Relaxed point defects in La2ZnO4 (I4/mmm)

Each is one defect in a periodic cell, named by the atoms that it adds and removes. Nearby atoms may have rearranged, and its site needn't be the most stable one. Unless it was free, the lattice is the bulk crystal's, which may come from another functional.

O in place of one La atom (La17O37Zn9, charge -1), loosely relaxed in r2SCAN:
63
Lattice="-6.0903 -6.0903 -6.2187 -6.0903 6.0903 -6.2187 6.0903 -6.0903 -6.2187" pbc="T T T"
O -3.771 -6.074 -15.819
O -6.488 -5.672 -15.656
O -6.205 -4.243 -15.432
La -2.051 -6.096 -14.281
La -10.178 -1.973 -14.288
La -2.026 -2.07 -14.218
La -6.101 -2.013 -14.194
O -3.964 -2.339 -12.573
Zn -4.306 -4.213 -12.548
O -8.122 -1.979 -12.456
O -0.102 -1.849 -12.468
Zn -0.006 -12.109 -12.376
O -2.004 -8.086 -12.41
O -3.931 -6.06 -12.406
O -1.753 -4.16 -12.352
O -5.883 -0.178 -12.37
Zn -8.16 -0.073 -12.387
Zn -4.044 0.011 -12.381
O -0.039 -10.136 -12.294
O -2.191 0.06 -12.315
O -6.224 -3.963 -12.129
La -2.131 -10.017 -10.691
La -2.007 -6.086 -10.611
La -1.961 -2.139 -10.642
La -6.067 -2.05 -10.517
O -0.013 -2.273 -9.494
O 1.919 -8.2 -9.351
O -4.065 -6.113 -9.436
O -3.976 -1.915 -9.367
O -4.033 1.99 -9.35
O -1.998 -8.134 -9.314
O -2.07 -4.096 -9.295
O 2.06 -4.107 -9.3
O -8.094 -2.081 -9.291
O -8.107 2.085 -9.269
O -0.034 -6.09 -9.198
O -6.064 -4.059 -9.188
O -6.096 0.016 -9.236
O -1.825 0.141 -9.232
La -4.016 -4.096 -8.065
La -0.013 -4.025 -8.038
La 4.029 -4.038 -8.039
La -4.065 0.016 -8.006
O -4.104 -6.039 -6.411
O -3.876 -2.227 -6.346
Zn 1.878 -1.891 -6.287
Zn -1.986 -1.849 -6.282
O -4.12 2.193 -6.285
O 1.974 -3.855 -6.23
Zn -6.05 -2.078 -6.205
O -5.818 -0.163 -6.158
Zn -5.992 2.026 -6.193
Zn -2.055 2.03 -6.193
O -1.887 -4.289 -6.115
O -0.131 -2.049 -6.019
O -2.319 0.103 -6.002
La -3.952 -4.093 -4.426
La -0.062 0.015 -4.378
La -0.026 -4.036 -4.347
La -4.077 -0.042 -4.272
La -4.099 4.071 -4.337
O 0.018 -2.039 -3.071
O -2.021 -0.038 -3.002

O in place of one La atom (La17O37Zn9, charge -3), loosely relaxed in r2SCAN:
63
Lattice="-6.0903 -6.0903 -6.2187 -6.0903 6.0903 -6.2187 6.0903 -6.0903 -6.2187" pbc="T T T"
Zn -5.983 -6.083 -18.458
O -5.501 -6.087 -16.341
O -4.176 -6.091 -15.642
La -6.071 -2.009 -14.285
La -1.935 -10.14 -14.198
La -1.929 -2.042 -14.198
La -1.979 -6.092 -14.128
Zn -4.094 -8.061 -12.456
Zn -4.076 -4.101 -12.451
O -5.99 -3.908 -12.546
O -2.159 -8.272 -12.36
O -0.24 -6.12 -12.351
O -2.124 -3.923 -12.363
Zn -3.997 -0.007 -12.363
O -4.073 -1.88 -12.285
O -3.882 -6.08 -12.206
O -8.184 -2.224 -12.24
O -1.927 0.009 -12.189
Zn -0.043 -8.201 -12.032
Zn -0.045 -3.974 -12.032
La -6.072 -6.087 -10.699
La -6.131 -2.009 -10.595
La -2.095 -1.938 -10.498
La -2.078 -6.094 -10.443
O -0.034 -9.12 -10.259
O -0.035 -3.056 -10.254
O -6.143 -4.04 -9.49
O -4.158 -6.092 -9.281
O 0.053 -6.09 -9.273
O -4.122 -2.043 -9.271
O -6.109 0.001 -9.298
O -4.121 2.044 -9.267
O -8.147 -1.949 -9.205
O -2.201 0.001 -9.212
O -8.146 1.948 -9.201
O -2.108 -8.056 -9.073
O 2.141 -8.123 -9.143
O -2.108 -4.127 -9.077
O 2.141 -4.061 -9.147
La 0.02 -4.086 -8.065
La -4.165 -4.05 -8.038
La -4.138 -0.001 -7.957
La -4.165 4.05 -8.033
O -6.022 -4.135 -6.5
O -6.022 4.154 -6.497
O -3.889 -6.09 -6.27
Zn -2.041 -6.087 -6.275
O -0.179 -6.108 -6.305
O 0.091 -2.168 -6.335
Zn -1.956 -1.932 -6.24
Zn -1.957 1.93 -6.239
O 1.988 -4.228 -6.068
O -4.075 -1.916 -6.142
O -4.113 1.905 -6.143
O -2.073 -3.886 -6.019
O -2.049 0.008 -5.925
La -0.039 -4.083 -4.378
La -4.004 -3.98 -4.409
La -4.01 3.98 -4.409
La 3.988 -4.142 -4.283
La -3.976 -0.002 -4.254
O -0.05 -2.051 -3.275
O -1.98 -0.001 -2.972

O in place of one Zn atom (La18O37Zn8, charge -2), loosely relaxed in r2SCAN:
63
Lattice="-6.0903 -6.0903 -6.2187 -6.0903 6.0903 -6.2187 6.0903 -6.0903 -6.2187" pbc="T T T"
O -6.095 -4.068 -15.599
O -4.065 -6.081 -15.541
La -6.09 -6.053 -14.285
La -2.048 -6.083 -14.294
La -6.095 -2.065 -14.308
La -10.111 -1.98 -14.28
La -2.03 -1.968 -14.256
La -1.99 -10.174 -14.236
O -2.24 -8.248 -12.464
O -6.016 -4.023 -12.467
O -6.167 -0.22 -12.453
O -0.162 -6.241 -12.445
O -3.957 -5.991 -12.43
Zn -0.007 -4.254 -12.435
Zn -4.011 -4.026 -12.441
O -1.934 -3.994 -12.446
O -8.227 -2.22 -12.449
O -3.993 -2.052 -12.402
O -0.529 -1.179 -12.435
La -6.072 -6.062 -10.616
La -2.057 -6.084 -10.597
La -6.077 -2.059 -10.577
La -10.117 -1.977 -10.605
La -2.048 -1.989 -10.612
O -1.99 -8.085 -9.356
O -2.078 -4.058 -9.352
O 2.002 -8.118 -9.311
O -4.064 -6.083 -9.327
O 0.013 -6.049 -9.337
O -6.081 -4.072 -9.321
O 2.077 -4.023 -9.324
O -8.077 -1.985 -9.336
O -4.093 -2.032 -9.296
O 0.003 -2.009 -9.324
O -6.069 0.043 -9.34
O -2.032 0.003 -9.308
O -8.164 2.045 -9.31
O -4.01 2.069 -9.328
La -0.012 -4.006 -8.115
La -4.03 0.02 -8.076
La -4.094 -4.093 -8.006
O 3.679 -5.77 -6.26
Zn 1.95 -2.019 -6.252
O -3.771 -6.009 -6.207
Zn -1.933 -6.032 -6.218
Zn 1.848 -6.044 -6.225
O 1.602 -4.004 -6.211
O -1.84 -3.946 -6.227
O -6.028 -3.831 -6.24
Zn -6.057 -2 -6.222
Zn -1.978 -1.973 -6.225
O -3.921 -1.935 -6.19
O 0.008 -1.777 -6.231
O -1.972 0.089 -6.244
O -4.155 1.778 -6.214
Zn -2.029 1.989 -6.229
O -5.687 3.758 -6.223
La 4.086 -4.087 -4.458
La -4.086 -4.08 -4.431
La -4.034 0.009 -4.361
La -0.008 -3.998 -4.329
O -2.017 -0.002 -3.171
O 0.006 -2.003 -3.117

O in place of one Zn atom (La18O37Zn8, charge -4), loosely relaxed in r2SCAN:
63
Lattice="-6.0903 -6.0903 -6.2187 -6.0903 6.0903 -6.2187 6.0903 -6.0903 -6.2187" pbc="T T T"
O -3.988 -6.092 -15.309
O -6.093 -4.005 -15.299
La -1.995 -6.092 -14.314
La -10.073 -2.098 -14.328
La -2.101 -2.104 -14.33
La -6.09 -1.995 -14.33
O -2.108 -8.038 -12.679
O -2.105 -4.149 -12.68
O -8.027 -2.109 -12.682
O -4.149 -2.114 -12.686
O -0.004 -9.864 -12.368
Zn -4.08 -4.083 -12.448
O 0.006 -2.323 -12.366
O -9.858 0.004 -12.379
O -2.319 -0.003 -12.377
O -4.109 -6.09 -12.258
O 0.005 -6.094 -12.333
O -6.087 -0.001 -12.336
O -6.092 -4.113 -12.231
La -10.379 -1.793 -10.678
La -1.788 -1.793 -10.68
O 0.004 -0.004 -10.682
La -2.073 -6.094 -10.633
La -6.087 -2.08 -10.628
O -2.016 -8.148 -9.513
O 2.021 -8.145 -9.512
O -2.017 -4.041 -9.511
O 2.017 -4.041 -9.511
O -8.137 -2.02 -9.501
O -4.034 -2.019 -9.508
O -8.145 2.014 -9.508
O -4.034 2.018 -9.507
O -4.036 -6.093 -9.268
O 0.005 -6.09 -9.326
O -6.09 -0.005 -9.314
O -6.091 -4.041 -9.247
O 0.004 -2.095 -9.085
O -2.094 -0.004 -9.089
La 0.001 -4.096 -8.111
La -3.986 -3.995 -8.118
La 3.986 -3.998 -8.114
La -4.091 -0.001 -8.099
La 0.004 -0.007 -8.054
O -1.938 -3.984 -6.463
O 1.942 -3.983 -6.464
O -3.981 -1.952 -6.465
O -3.979 1.942 -6.463
Zn -1.918 -6.092 -6.237
Zn 1.923 -6.094 -6.236
Zn -2.005 -2.014 -6.232
Zn 2.009 -2.011 -6.233
Zn -6.089 -1.924 -6.24
Zn -6.089 1.917 -6.239
Zn -2.008 2.009 -6.228
O 0.004 -1.985 -6.01
O -1.978 -0.005 -6.04
La -4.306 -4.3 -4.457
La 4.296 -4.305 -4.455
La 0.002 -4.018 -4.404
La -4.008 -0.002 -4.416
La 0.001 -0.003 -4.314
O 0.003 -2.055 -3.027
O -2.049 -0.005 -3.046

O in place of one Zn atom (La18O37Zn8, charge -3, atomic moments summing to 0.8 μB), loosely relaxed in r2SCAN:
63
Lattice="-6.0903 -6.0903 -6.2187 -6.0903 6.0903 -6.2187 6.0903 -6.0903 -6.2187" pbc="T T T"
O -4.056 -6.093 -15.367
O -6.09 -4.066 -15.358
La -2.033 -6.093 -14.329
La -10.089 -2.082 -14.312
La -2.087 -2.084 -14.311
La -6.088 -2.036 -14.329
O -2.109 -8.036 -12.652
O -2.104 -4.149 -12.653
O -8.03 -2.109 -12.658
O -4.146 -2.113 -12.657
O -0.002 -9.871 -12.376
Zn -8.1 -4.078 -12.438
Zn -4.076 -4.079 -12.439
O 0.004 -2.318 -12.376
O -9.866 0 -12.397
O -2.311 -0.004 -12.396
O -4.105 -6.09 -12.299
O 0.004 -6.095 -12.33
O -6.091 -4.117 -12.26
O -6.087 -0.003 -12.33
O 0.001 -0.003 -10.889
La -10.32 -1.852 -10.685
La -1.855 -1.855 -10.687
La -2.055 -6.093 -10.617
La -6.088 -2.066 -10.619
O -2.009 -8.152 -9.49
O 2.013 -8.152 -9.49
O -2.011 -4.035 -9.49
O 2.012 -4.035 -9.491
O -8.145 -2.018 -9.484
O -4.03 -2.017 -9.486
O -8.147 2.012 -9.487
O -4.031 2.011 -9.484
O -4.032 -6.093 -9.277
O 0.004 -6.093 -9.285
O -6.09 -4.04 -9.251
O -6.087 -0.001 -9.278
O 0.002 -2.031 -9.142
O -2.03 -0.003 -9.149
La 0.002 -4.059 -8.11
La -4.003 -4.012 -8.094
La 4.003 -4.013 -8.091
La -4.051 -0.004 -8.107
La 0.002 -0.004 -7.928
O -1.94 -3.985 -6.439
O 1.945 -3.984 -6.44
O -3.98 -1.953 -6.433
O -3.979 1.945 -6.434
Zn -6.089 -1.926 -6.251
Zn -1.919 -6.092 -6.249
Zn 1.924 -6.092 -6.248
Zn -2.008 -2.019 -6.221
Zn 2.012 -2.016 -6.224
Zn -6.089 1.917 -6.25
O -1.983 -0.005 -6.081
O 0.003 -1.979 -6.043
La -4.234 -4.242 -4.467
La 4.234 -4.241 -4.466
La 0.003 -4.027 -4.401
La -4.028 -0.004 -4.4
La 0.001 -0.006 -4.304
O -2.053 -0.003 -3.055
O 0.002 -2.058 -3.028

La in place of one O atom (La19O35Zn9, charge +1), loosely relaxed in r2SCAN:
63
Lattice="-6.0903 -6.0903 -6.2187 -6.0903 6.0903 -6.2187 6.0903 -6.0903 -6.2187" pbc="T T T"
O -3.994 -6.115 -15.513
O -6.09 -4.063 -15.301
La -2.015 -6.132 -14.279
La -10.174 -1.985 -14.285
La -6.089 -1.965 -14.289
La -2.005 -1.985 -14.285
O -2.064 -8.348 -12.612
O -2.109 -4.061 -12.571
O -4.02 -6.139 -12.458
Zn -8.101 -4.063 -12.466
Zn -4.079 -4.063 -12.465
O -8.17 -1.976 -12.459
O -4.01 -1.978 -12.464
O -6.09 -0.082 -12.317
O -6.091 -4.056 -12.188
Zn 0.002 -7.8 -11.767
Zn 0 -0.369 -11.675
La -2.067 -6.148 -10.677
La -10.098 -1.991 -10.681
La -2.082 -1.988 -10.685
La -6.089 -2.016 -10.595
O -1.899 -4.063 -9.607
O 1.901 -4.065 -9.606
O -4.02 -6.032 -9.438
O -8.151 -2.093 -9.441
O -4.027 -2.093 -9.443
O -8.115 2.031 -9.379
O -4.067 2.029 -9.378
O -2.089 -8.103 -9.291
O 2.092 -8.103 -9.292
O 0 -6.091 -9.314
O 0 -2.038 -9.331
O -6.093 -0.029 -9.307
O -2.096 -0.024 -9.293
O -6.091 -4.07 -8.832
La -3.611 -4.055 -8.236
La 3.613 -4.056 -8.231
La 0.001 -4.06 -8.137
La 0 -0.076 -8.084
La -4.078 -0.045 -8.063
La -6.091 -4.114 -6.667
O -4.042 -5.857 -6.39
O 4.042 -5.858 -6.39
O -1.852 -4.064 -6.403
O 1.854 -4.065 -6.402
O -4.024 -2.26 -6.394
O -3.979 2.028 -6.352
Zn -2.008 -2.046 -6.25
Zn 2.011 -2.046 -6.25
Zn -2.013 -6.072 -6.248
Zn 2.014 -6.074 -6.248
O -2.07 -0.05 -6.239
O -6.09 0.111 -6.221
Zn -6.09 2.027 -6.24
O -6.089 3.941 -6.234
O 0.002 -1.957 -6.113
La -4.024 -0.058 -4.461
La 0 -4.068 -4.409
La 0.003 -0.012 -4.375
La -4.041 -4.06 -4.203
La 4.04 -4.059 -4.2
O -2.069 0.059 -3.222
O 0 -2.006 -3.103

La in place of one O atom (La19O35Zn9, charge +3), relaxed in r2SCAN:
63
Lattice="-6.0903 -6.0903 -6.2187 -6.0903 6.0903 -6.2187 6.0903 -6.0903 -6.2187" pbc="T T T"
Zn -6.087 -6.03 -18.554
O -4.086 -6.057 -15.7
La -2.009 -6.144 -14.347
La -2.01 -1.976 -14.347
O -5.888 -4.061 -13.387
Zn -4.019 -4.061 -12.706
O -4.041 -6.066 -12.488
O -4.039 -2.058 -12.49
O -8.101 -1.814 -12.499
Zn -4.031 -8.109 -12.414
O -2.067 -8.148 -12.426
O -1.981 -4.063 -12.407
Zn -4.03 -0.01 -12.415
Zn 0.004 -8.181 -12.335
O -0.086 -10.152 -11.918
La -2.012 -6.066 -10.687
La -10.105 -2.058 -10.71
La -2.012 -2.056 -10.689
La -6.076 -1.979 -10.721
Zn -7.988 -4.059 -10.435
O 2.005 -8.153 -9.484
O -4.049 -6.113 -9.497
O 0.04 -6 -9.528
O 0.04 -2.121 -9.53
O -4.049 -2.008 -9.498
O -6.109 -0.051 -9.484
O -6.141 -4.06 -9.295
O -2.033 -4.06 -9.325
O -8.102 -2.097 -9.317
O -8.075 2.03 -9.281
O -1.889 -8.298 -9.197
O 2.168 -4.059 -9.22
O -1.888 0.176 -9.199
O -4.098 2.03 -9.098
La -4.061 -4.061 -8.196
La -4.226 -7.925 -8.11
La 0.155 -7.832 -8.093
La 0.051 -4.06 -8.146
La 0.155 -0.29 -8.093
La -4.223 -0.197 -8.109
La 4.044 -4.058 -7.755
La -2.121 2.029 -7.1
O 0.111 -6.045 -6.404
O -4.094 -5.937 -6.431
O -4.094 -2.187 -6.433
O 0.107 -2.076 -6.404
O -6.104 -0.133 -6.38
O -6.108 4.194 -6.38
Zn -2.026 -6.005 -6.337
Zn -2.026 -2.117 -6.336
O -2.015 -0.217 -6.283
Zn -6.153 2.029 -6.288
O 4.02 -6.061 -6.208
O -1.943 -4.062 -6.107
O -4.274 2.033 -6.134
O 2.071 -4.057 -5.996
La -3.881 -4.06 -4.511
La 0.013 -0.051 -4.5
La -4.015 0.032 -4.491
La 0.029 -4.06 -4.387
La 3.881 -4.061 -4.372
O -0.02 -1.98 -3.265
O -2.012 0.067 -3.098

Zn in place of one O atom (La18O35Zn10, charge +2), loosely relaxed in r2SCAN:
63
Lattice="-6.0903 -6.0903 -6.2187 -6.0903 6.0903 -6.2187 6.0903 -6.0903 -6.2187" pbc="T T T"
O -4.204 -5.938 -15.565
La -2.049 -6.084 -14.277
La -2.049 -2.035 -14.277
La -6.048 -1.933 -14.142
O -2.097 -8.161 -12.581
Zn -4.085 -8.073 -12.516
O -3.986 -6.067 -12.495
Zn -8.019 -4.06 -12.476
O -3.986 -2.052 -12.493
O -6.061 -0.087 -12.474
O -1.94 -4.061 -12.378
Zn -0.037 -4.06 -12.361
Zn -8.087 0 -12.382
Zn -3.991 -4.06 -12.327
O 0.015 -10.151 -12.151
O -5.953 -4.06 -12.17
O -8.146 -1.958 -12.246
La -6.083 -6.087 -10.557
La -1.971 -6.15 -10.613
La -6.084 -2.034 -10.556
La -1.97 -1.971 -10.611
O -1.749 -8.423 -9.506
O -1.749 0.302 -9.507
O -3.962 -6.182 -9.359
O -2.016 -4.06 -9.389
O 2.005 -4.06 -9.36
O -3.963 -1.939 -9.359
O 1.886 -8.273 -9.344
O -0.024 -6.111 -9.263
O -8.157 -1.987 -9.339
O -0.024 -2.01 -9.262
O -6.064 0.021 -9.283
O -8.087 2.031 -9.328
O -3.96 2.03 -9.319
O -6.055 -4.061 -9.197
Zn -2.098 2.029 -8.493
La 4.005 -4.061 -8.205
La -3.965 -4.06 -8.115
La -0.01 -4.06 -8.063
La -4.136 -0.05 -7.971
La -4.134 4.11 -7.97
La 0.043 -0.098 -7.923
O 3.994 -6.049 -6.363
Zn 2.005 -6.138 -6.298
O -4.006 -5.998 -6.339
O 1.899 -4.062 -6.255
O -4.006 -2.121 -6.337
O 0.031 -1.944 -6.254
Zn -6.068 -6.02 -6.202
Zn -6.068 -2.101 -6.202
Zn -1.996 -2.031 -6.163
O -6.081 -0.159 -6.208
O -6.081 4.219 -6.208
O -1.919 -4.06 -6.124
O -4.244 2.028 -6.112
O -2.054 -0.072 -6.029
La 3.878 -4.06 -4.928
La -3.887 -4.059 -4.505
La -4.086 -0.016 -4.39
La -4.085 4.076 -4.39
La 0.036 -4.06 -4.33
O 0.027 -2.052 -3.063
O -2.066 -0.044 -3.121

Zn in place of one O atom (La18O35Zn10, charge +4), loosely relaxed in r2SCAN:
63
Lattice="-6.0903 -6.0903 -6.2187 -6.0903 6.0903 -6.2187 6.0903 -6.0903 -6.2187" pbc="T T T"
O -4.131 -5.982 -15.57
Zn -8.075 -4.062 -14.665
La -2.005 -10.153 -14.433
La -2.003 -6.094 -14.246
La -2 -2.022 -14.247
La -10.204 -1.932 -14.171
La -5.985 -1.882 -14.189
O -6.638 -4.06 -13.374
O -2.229 -8.072 -12.478
O -6.057 -0.105 -12.47
Zn -4.132 -0.032 -12.458
O -2.231 -0.049 -12.48
O -4.146 -5.885 -12.404
Zn -3.854 -4.06 -12.391
O -1.817 -4.059 -12.377
Zn 0.047 -4.062 -12.366
O -4.148 -2.234 -12.403
Zn -8.075 -0.002 -12.389
O -0.1 -10.152 -12.349
O -8.177 -2.029 -12.258
La -1.964 -6.148 -10.595
La -10.142 -2.003 -10.564
La -1.965 -1.972 -10.599
La -6.073 -1.942 -10.56
O -6.046 -4.059 -9.487
O -1.752 -8.436 -9.415
O 1.962 -8.229 -9.352
O -3.972 -6.193 -9.352
O -2.036 -4.059 -9.351
O -3.973 -1.928 -9.352
O -1.752 0.313 -9.415
O -0.011 -6.057 -9.322
O 2.062 -4.059 -9.313
O -0.01 -2.066 -9.322
O -8.103 -1.986 -9.297
O -6.05 0.024 -9.282
O -8.085 2.032 -9.262
O -3.883 2.03 -9.098
La -3.993 -4.061 -8.167
La -0.007 -4.064 -8.059
La -4.116 -0.097 -7.954
La 0.104 -0.149 -7.969
O -3.952 -5.932 -6.317
O -3.955 -2.188 -6.317
Zn -5.999 -6.002 -6.184
Zn -6.002 -2.12 -6.185
Zn -1.986 -2.028 -6.169
Zn 1.96 -2.001 -6.238
O 0.035 -1.925 -6.25
O -6.048 -0.221 -6.216
O -6.046 4.281 -6.216
O 1.856 -4.061 -6.128
O -4.173 2.03 -6.106
O -1.834 -4.058 -6.031
O -2.089 -0.004 -6.04
Zn -2.163 2.03 -5.993
La 3.846 -4.063 -4.891
La -3.813 -4.061 -4.47
La 0.035 -4.061 -4.294
La 0.018 -0.086 -4.341
La -4.054 -0.027 -4.342
O 0.043 -2.054 -3.063
O -2.011 -0.044 -3.083

Zn in place of one O atom (La18O35Zn10, charge -2), loosely relaxed in r2SCAN:
63
Lattice="-6.0903 -6.0903 -6.2187 -6.0903 6.0903 -6.2187 6.0903 -6.0903 -6.2187" pbc="T T T"
O -4.007 -6.097 -15.512
O -6.087 -4.061 -15.416
La -6.088 -6.082 -14.297
La -10.185 -1.966 -14.253
La -6.086 -2.044 -14.293
La -2.002 -6.148 -14.244
La -1.998 -1.972 -14.247
O -2.263 -8.162 -12.491
O -4.027 -6.006 -12.455
Zn -4.039 -4.061 -12.453
O -6.092 -0.175 -12.461
O -6.094 -4.055 -12.4
O -1.964 -4.066 -12.414
O -8.167 -2.112 -12.415
O -4.018 -2.115 -12.44
Zn -0.005 -7.973 -12.034
Zn 0.006 -0.179 -12.016
La -2.027 -6.124 -10.635
La -6.098 -6.042 -10.647
La -6.097 -2.081 -10.639
La -10.148 -2.004 -10.633
La -2.029 -2.002 -10.632
O -4.042 -6.081 -9.411
O -6.095 -4.062 -9.378
O -2.008 -4.061 -9.401
O 2.006 -4.062 -9.413
O -8.145 -2.044 -9.38
O -4.041 -2.042 -9.401
O -6.093 -0.021 -9.371
O -2.076 -8.118 -9.275
O 2.08 -8.118 -9.289
O 0.002 -6.074 -9.315
O 0.002 -2.051 -9.31
O -2.081 -0.006 -9.282
O -4.072 2.031 -9.265
O -8.107 2.03 -9.249
La -3.97 -4.064 -8.18
La 3.958 -4.067 -8.169
La 0.001 -4.061 -8.087
La -4.092 -0.058 -8.032
Zn -1.94 -6.095 -6.253
O -3.831 -6.042 -6.322
O 3.831 -6.047 -6.293
Zn -6.091 -4.083 -6.266
O -3.832 -2.078 -6.307
Zn -1.94 -2.026 -6.253
O -6.09 -0.007 -6.294
O -6.09 4.051 -6.3
Zn 1.938 -6.097 -6.248
O -1.787 -4.061 -6.181
O 1.785 -4.062 -6.209
Zn 1.935 -2.026 -6.249
O -0.002 -1.86 -6.238
O -2.069 0.082 -6.214
Zn -6.091 2.024 -6.249
O -4.128 2.024 -6.217
Zn -2.056 2.03 -6.228
La -4.061 -0.034 -4.421
La -3.98 -4.062 -4.276
La -0.003 -4.059 -4.342
La 3.988 -4.062 -4.273
O -0.002 -2.009 -3.153
O -2.054 0.009 -3.174

Zn in place of one O atom (La18O35Zn10, charge +3, atomic moments summing to 0.7 μB), loosely relaxed in r2SCAN:
63
Lattice="-6.0903 -6.0903 -6.2187 -6.0903 6.0903 -6.2187 6.0903 -6.0903 -6.2187" pbc="T T T"
O -4.182 -5.95 -15.57
La -2.042 -6.094 -14.283
La -2.042 -2.026 -14.283
La -6.02 -1.927 -14.143
O -2.096 -8.165 -12.539
Zn -4.08 -8.073 -12.494
O -3.979 -6.054 -12.484
O -3.978 -2.066 -12.483
O -6.066 -0.103 -12.473
Zn 0.029 -12.106 -12.405
Zn 0.029 -8.196 -12.405
Zn -8.087 -4.06 -12.35
O -6.011 -4.06 -12.353
Zn -3.998 -4.06 -12.389
O -1.916 -4.06 -12.358
Zn -0.01 -4.06 -12.391
Zn -8.084 -0.014 -12.411
O -8.161 -2.022 -12.318
O 0.017 -10.15 -12.134
La -6.078 -6.092 -10.569
La -1.97 -6.123 -10.613
La -6.078 -2.029 -10.569
La -1.97 -1.997 -10.612
O -1.765 -8.457 -9.388
O 1.909 -8.261 -9.35
O -3.97 -6.166 -9.373
O -2.014 -4.06 -9.374
O 2.008 -4.06 -9.366
O -8.151 -1.997 -9.357
O -3.97 -1.955 -9.373
O -1.766 0.336 -9.389
O -0.022 -6.108 -9.272
O -6.054 -4.061 -9.255
O -0.022 -2.012 -9.271
O -6.074 0 -9.302
O -8.081 2.03 -9.302
O -3.99 2.03 -9.266
Zn -2.163 2.029 -8.461
La 4.011 -4.06 -8.217
La -3.969 -4.06 -8.12
La -0.007 -4.06 -8.059
La -4.162 -0.088 -7.976
La -4.161 4.148 -7.976
La 0.071 -0.103 -7.925
Zn 2.01 -6.138 -6.276
O -3.988 -5.996 -6.339
O 3.996 -6.046 -6.321
O -3.988 -2.123 -6.339
O 0.026 -1.928 -6.254
O 1.9 -4.062 -6.232
Zn -1.992 -2.016 -6.192
O -6.073 -0.164 -6.21
O -6.071 4.223 -6.209
O -1.902 -4.06 -6.109
O -2.068 -0.009 -6.1
O -4.204 2.028 -6.143
La 3.882 -4.061 -4.909
La -3.859 -4.06 -4.506
La -4.092 -0.025 -4.385
La -4.091 4.085 -4.384
La 0.027 -4.06 -4.326
O 0.017 -2.031 -3.082
O -2.061 -0.033 -3.139

Zn in place of one O atom (La18O35Zn10, charge -1, atomic moments summing to 0.5 μB), loosely relaxed in r2SCAN:
63
Lattice="-6.0903 -6.0903 -6.2187 -6.0903 6.0903 -6.2187 6.0903 -6.0903 -6.2187" pbc="T T T"
O -4.007 -6.106 -15.555
O -6.09 -4.062 -15.5
La -2.009 -6.189 -14.251
La -6.088 -6.08 -14.344
La -6.087 -2.044 -14.346
La -10.176 -1.933 -14.257
La -2.009 -1.938 -14.251
O -2.259 -8.171 -12.555
O -6.089 -0.147 -12.565
O -4.028 -6.003 -12.474
Zn -4.044 -4.063 -12.472
O -8.161 -2.112 -12.453
O -4.028 -2.123 -12.479
O -6.101 -4.062 -12.436
Zn 0.001 -4.063 -12.415
Zn 0.003 -10.155 -12.293
O -1.947 -4.063 -12.263
Zn -0.006 -7.938 -12.192
Zn 0.007 -0.19 -12.193
La -6.097 -6.036 -10.662
La -6.097 -2.087 -10.662
La -2.051 -6.076 -10.625
La -10.128 -2.048 -10.627
La -2.049 -2.048 -10.627
O -4.057 -6.067 -9.418
O 0.001 -6.065 -9.391
O -8.129 -2.061 -9.401
O -4.057 -2.058 -9.421
O 0.001 -2.059 -9.392
O -6.092 -0.042 -9.395
O -2.081 -8.111 -9.328
O 2.084 -8.11 -9.339
O -6.096 -4.062 -9.346
O -2.019 -4.062 -9.276
O 2.019 -4.063 -9.285
O -2.081 -0.016 -9.324
O -8.104 2.028 -9.129
O -4.076 2.027 -9.136
La -4.009 -4.061 -8.144
La 0.001 -4.06 -8.063
La 4.001 -4.063 -8.132
La -4.084 -0.103 -8.035
O -3.833 -6.031 -6.361
O -3.837 -2.097 -6.366
Zn -1.937 -6.095 -6.253
O 3.831 -6.043 -6.332
Zn -1.94 -2.029 -6.253
O -0.002 -1.886 -6.349
O -6.088 -0.004 -6.333
O -6.089 4.058 -6.336
Zn 1.936 -6.096 -6.246
Zn 1.934 -2.028 -6.248
O -2.072 0.077 -6.23
Zn -2.055 2.028 -6.249
O -4.139 2.029 -6.058
O -1.814 -4.061 -5.986
O 1.812 -4.06 -6.006
La -4.036 0.013 -4.408
La -3.878 -4.064 -4.26
La 0.001 -4.061 -4.288
La 3.882 -4.065 -4.257
O -0.002 -1.991 -3.179
O -2.037 0.025 -3.18

Zn in place of one La atom (La17O36Zn10, charge -1), loosely relaxed in r2SCAN:
63
Lattice="-6.0903 -6.0903 -6.2187 -6.0903 6.0903 -6.2187 6.0903 -6.0903 -6.2187" pbc="T T T"
O -4.108 -6.09 -15.613
O -6.089 -4.111 -15.513
La -2.091 -6.089 -14.319
La -6.092 -2.126 -14.283
La -10.087 -2.035 -14.284
La -2.09 -2.038 -14.291
O -1.924 -8.212 -12.552
O -8.049 -2.186 -12.558
O -4.131 -2.18 -12.557
Zn -4.139 -8.016 -12.474
Zn -4.14 -4.164 -12.474
O -1.917 -3.967 -12.55
O -3.791 -6.088 -12.365
O 0 -1.838 -12.353
O 0 -10.334 -12.349
O -6.091 -0.003 -12.263
O -0.004 -6.094 -12.223
O -6.088 -4.13 -12.104
La -2.027 -10.139 -10.656
La -2.029 -2.039 -10.656
La -6.091 -6.086 -10.56
La -1.97 -6.092 -10.583
La -6.095 -2.086 -10.552
O -2.005 -8.136 -9.409
O 2.003 -8.137 -9.408
O -2.006 -4.044 -9.411
O 2.005 -4.043 -9.409
O -8.157 -2.013 -9.399
O -4.027 -2.014 -9.402
O -1.983 0.001 -9.396
O -8.158 2.014 -9.399
O -4.025 2.015 -9.401
O -4.053 -6.09 -9.331
O 0.002 -1.978 -9.298
O -6.087 -4.018 -9.163
O -6.087 -0.001 -9.197
O 0.002 -6.091 -9.119
Zn 0 0 -8.992
La -3.996 -4.052 -8.066
La 4.002 -4.052 -8.073
La -0.003 -3.964 -8.069
La -3.996 -0.001 -8.096
O -3.811 -6.088 -6.257
O 3.816 -6.089 -6.258
O -1.954 -3.905 -6.339
O 1.953 -3.912 -6.339
O -4.173 -2.118 -6.333
Zn -6.093 -2 -6.295
Zn -1.947 -1.924 -6.256
Zn -1.947 1.925 -6.256
Zn -6.092 1.996 -6.296
O -4.176 2.118 -6.332
Zn -1.92 -6.089 -6.243
Zn 1.922 -6.089 -6.246
O -2.295 0.001 -6.146
O 0.003 -1.958 -5.885
La -4.06 -4.051 -4.443
La -4.118 -0.002 -4.367
La -4.058 4.054 -4.444
La -0.004 -4.008 -4.331
O -2.037 -0.001 -3.111
O 0.003 -2.07 -2.948
Zn -0.009 0.005 -0.012
